Relaxed crystal structures

Lu2ZnMnO6 (P21/c), relaxed in r2SCAN:
{"group": "P2_1/n", "cell": {"a": 5.161, "b": 5.53, "c": 7.458, "beta": 89.52}, "sites": [["Lu", "4e", 0.9778, 0.0751, 0.2482], ["Zn", "2c", 0, 0.5, 0], ["Mn", "2b", 0.5, 0, 0], ["O", "4e", 0.1203, 0.4553, 0.2611], ["O", "4e", 0.6747, 0.2932, 0.0644], ["O", "4e", 0.7005, 0.3185, 0.4436]]}

ZnTaWO6 (Cmmm), relaxed in r2SCAN:
{"group": "Cmmm", "cell": {"a": 6.659, "b": 6.683, "c": 9.022}, "sites": [["Zn", "2a", 0, 0, 0], ["Zn", "2c", 0.5, 0, 0.5], ["W", "4k", 0, 0, 0.351], ["Ta", "4l", 0, 0.5, 0.168], ["O", "4g", 0.3107, 0, 0], ["O", "8o", 0.2832, 0, 0.3267], ["O", "4j", 0, 0.216, 0.5], ["O", "8n", 0, 0.2062, 0.184]]}

Zn2W3O8 (R3m), relaxed in r2SCAN:
{"group": "R3m", "cell": {"a": 5.793, "c": 15.401}, "sites": [["W", "9b", 0.8553, 0.1447, 0], ["Zn", "3a", 0, 0, 0.469], ["Zn", "3a", 0, 0, 0.827], ["O", "3a", 0, 0, 0.0935], ["O", "3a", 0, 0, 0.5971], ["O", "9b", 0.5084, 0.4916, 0.0732], ["O", "9b", 0.1585, 0.8415, 0.9195]]}

ZnW2O6 (P21/c), no spin, relaxed in r2SCAN:
{"group": "P2_1/c", "cell": {"a": 8.014, "b": 4.622, "c": 5.574, "beta": 104.95}, "sites": [["Zn", "2a", 0, 0, 0], ["W", "4e", 0.3242, -0.0085, 0.7983], ["O", "4e", 0.2557, 0.2575, 0.0226], ["O", "4e", 0.5572, 0.2241, 0.8782], ["O", "4e", 0.8849, 0.1993, 0.2562]]}

ZnTa2O6 (P21/c), no spin, relaxed in r2SCAN:
{"group": "P2_1/c", "cell": {"a": 7.979, "b": 4.702, "c": 5.626, "beta": 103.4}, "sites": [["Zn", "2a", 0, 0, 0], ["Ta", "4e", 0.3194, 0.9883, 0.7702], ["O", "4e", 0.244, 0.2414, 0.0205], ["O", "4e", 0.5571, 0.2217, 0.8963], ["O", "4e", 0.8821, 0.2119, 0.2496]]}
